Relaxed point defects in LaNbNi2Si2 (P-6m2)

Each is one defect in a periodic cell, named by the atoms that it adds and removes. Nearby atoms may have rearranged, and its site needn't be the most stable one. Unless it was free, the lattice is the bulk crystal's, which may come from another functional.

One La vacancy (La7Nb8Ni16Si16), relaxed in r2SCAN:
47
Lattice="-5.9755 -3.45 -7.3852 -5.9755 -3.45 7.3852 1.9918 10.3499 0" pbc="T T T"
Si -5.971 1.168 -5.302
Si -3.981 4.638 -5.163
Ni -3.977 2.327 -4.974
Ni -7.982 -4.609 -4.901
Ni -5.971 -1.129 -4.933
Nb -5.986 -3.456 -3.692
Nb -7.943 0.014 -3.693
Nb -4.004 0.031 -3.694
Nb -5.959 3.417 -3.692
Ni -7.947 2.294 -2.452
Ni -7.992 -4.614 -2.37
Ni -5.978 -1.142 -2.396
Ni -3.957 2.293 -2.411
Ni -1.987 5.744 -2.396
Si -9.978 -5.761 -2.278
Si -1.958 1.134 -2.222
Si -7.973 -2.299 -2.105
Si -3.986 -2.301 -2.148
Si -5.958 1.145 -2.083
Si -3.985 4.595 -2.105
La -9.99 -3.482 0
La -5.966 -3.445 0
La -7.983 0.042 0
La -3.928 -0.021 0
La -6.018 3.439 0
La -1.963 3.415 0
La 0.009 6.959 0
Si -7.973 -2.299 2.105
Si -3.986 -2.301 2.148
Si -5.958 1.145 2.083
Si -3.985 4.595 2.105
Si -1.958 1.134 2.222
Si -9.978 -5.761 2.278
Ni -7.992 -4.614 2.37
Ni -5.978 -1.142 2.396
Ni -3.957 2.293 2.411
Ni -1.987 5.744 2.396
Ni -7.947 2.294 2.452
Nb -5.986 -3.456 3.692
Nb -7.943 0.014 3.693
Nb -4.004 0.031 3.694
Nb -5.959 3.417 3.692
Ni -7.982 -4.609 4.901
Ni -5.971 -1.129 4.933
Ni -3.977 2.327 4.974
Si -3.981 4.638 5.163
Si -5.971 1.168 5.302

One Nb vacancy (La8Nb7Ni16Si16), relaxed in r2SCAN:
47
Lattice="-5.9755 -3.45 -7.3852 -5.9755 -3.45 7.3852 1.9918 10.3499 0" pbc="T T T"
La -5.972 -3.448 -7.324
Si -5.977 1.145 -5.255
Si -3.983 4.617 -5.094
Ni -5.978 -1.132 -4.952
Ni -3.987 2.282 -4.96
Nb -3.947 0.009 -3.693
Nb -5.992 3.448 -3.693
Ni -7.985 -4.61 -2.424
Ni -5.978 -1.132 -2.433
Ni -1.984 -1.145 -2.424
Ni -7.962 2.3 -2.427
Ni -3.987 2.282 -2.425
Ni -1.977 5.739 -2.433
Si -7.952 -2.308 -2.291
Si -4.004 -2.311 -2.286
Si -3.983 4.617 -2.291
Si -9.98 -5.762 -2.081
Si -5.977 1.145 -2.13
Si -1.976 1.141 -2.05
La -5.972 -3.448 -0.061
La -9.954 -3.45 -0.008
La -7.985 -0.01 0
La -3.978 0 0.008
La -2.01 3.44 0
La -5.973 3.455 -0.008
La 0.003 6.905 0.008
Si -7.951 -2.309 2.05
Si -3.984 4.618 2.05
Si -4.005 -2.312 2.081
Si -5.98 1.151 2.13
Si -9.979 -5.761 2.286
Si -1.977 1.142 2.291
Ni -7.959 -4.595 2.424
Ni -2.01 -1.16 2.424
Ni -5.973 -1.145 2.427
Ni -7.953 2.289 2.433
Ni -4.001 2.306 2.425
Ni -1.987 5.75 2.427
Nb -5.98 -3.453 3.693
Nb -7.965 -0.042 3.693
Nb -3.994 -0.014 3.693
Nb -5.949 3.477 3.693
Nb -2.028 3.473 3.693
Ni -5.973 -1.145 4.958
Ni -4.001 2.306 4.96
Si -5.98 1.151 5.255
Si -3.984 4.618 5.335

One Ni vacancy (La8Nb8Ni15Si16), relaxed in r2SCAN:
47
Lattice="-5.9755 -3.45 -7.3852 -5.9755 -3.45 7.3852 1.9918 10.3499 0" pbc="T T T"
Si -5.979 1.187 -5.211
Si -3.99 4.609 -5.241
Ni -3.973 2.308 -4.968
Nb -5.993 -3.351 -3.704
Nb -7.89 -0.065 -3.704
Nb -4.067 -0.048 -3.71
Nb -5.992 3.474 -3.688
Ni -7.968 -4.596 -2.462
Ni -1.999 -1.152 -2.467
Ni -7.961 2.29 -2.453
Ni -3.989 2.295 -2.467
Ni -1.997 5.76 -2.453
Ni -5.976 -1.151 -2.301
Si -3.987 -2.3 -2.166
Si -5.977 1.148 -2.166
Si -2.004 1.143 -2.175
Si -9.969 -5.752 -2.104
Si -7.973 -2.303 -2.111
Si -3.979 4.611 -2.138
La -9.954 -3.447 0.008
La -7.981 0 -0.003
La -3.974 0.006 -0.002
La -5.976 3.457 -0.006
La -2.012 3.456 -0.008
La -3.991 6.888 -0.003
La 0.006 6.896 -0.006
Si -7.98 -2.308 2.141
Si -2.023 1.132 2.14
Si -5.976 1.151 2.068
Si -3.979 4.59 2.144
Si -1.991 8.049 2.068
Si -7.937 4.578 2.174
Ni -5.979 -1.152 2.435
Ni -7.981 2.288 2.423
Ni -3.989 2.306 2.413
Ni -2.009 5.744 2.423
Ni -5.963 5.755 2.417
Ni 0.003 9.192 2.413
Nb -7.955 0.012 3.675
Nb -3.997 -0.008 3.689
Nb -5.963 3.423 3.697
Nb -3.967 6.905 3.675
Ni -3.981 2.297 4.924
Ni -5.981 -1.153 4.963
Si -3.972 4.599 5.247
Si -5.983 1.143 5.281
La -3.989 6.88 7.377

One Si vacancy (La8Nb8Ni16Si15), relaxed in r2SCAN:
47
Lattice="-5.9755 -3.45 -7.3852 -5.9755 -3.45 7.3852 1.9918 10.3499 0" pbc="T T T"
Si -5.947 1.164 -5.28
Si -3.996 4.633 -5.282
Ni -3.978 2.342 -4.968
Ni -5.951 -1.154 -4.929
Nb -5.981 -3.453 -3.67
Nb -7.934 -0.016 -3.708
Nb -3.976 0.021 -3.667
Nb -5.985 3.457 -3.687
Ni -7.959 -4.595 -2.449
Ni -5.954 -1.155 -2.432
Ni -2.001 -1.155 -2.439
Ni -7.961 2.29 -2.449
Ni -3.981 2.303 -2.442
Ni -1.986 5.771 -2.432
Si -9.964 -5.752 -2.071
Si -7.968 -2.299 -2.099
Si -3.979 -2.297 -2.135
Si -5.97 1.157 -2.103
Si -1.981 1.155 -2.116
Si -3.983 4.599 -2.099
La -11.935 -6.89 -0.006
La -9.959 -3.477 0.011
La -5.981 -3.453 0.005
La -7.96 0.008 -0.009
La -3.974 0.001 0.003
La -5.998 3.464 0.011
La -1.981 3.453 -0.009
La 0.006 6.907 0.003
Si -7.992 -2.287 2.119
Si -3.993 -2.305 2.091
Si -1.97 1.123 2.103
Si -5.949 1.167 2.106
Si -3.985 4.572 2.119
Ni -7.977 -4.606 2.447
Ni -2.009 -1.16 2.415
Ni -5.99 -1.146 2.425
Ni -3.944 2.283 2.417
Ni -1.996 5.736 2.425
Ni -7.958 2.323 2.456
Nb -5.98 -3.453 3.687
Nb -7.965 0.037 3.677
Nb -3.982 -0.012 3.698
Nb -5.954 3.446 3.718
Ni -5.981 -1.14 4.936
Ni -3.98 2.3 4.943
Si -5.967 1.152 5.282
Si -3.974 4.606 5.269
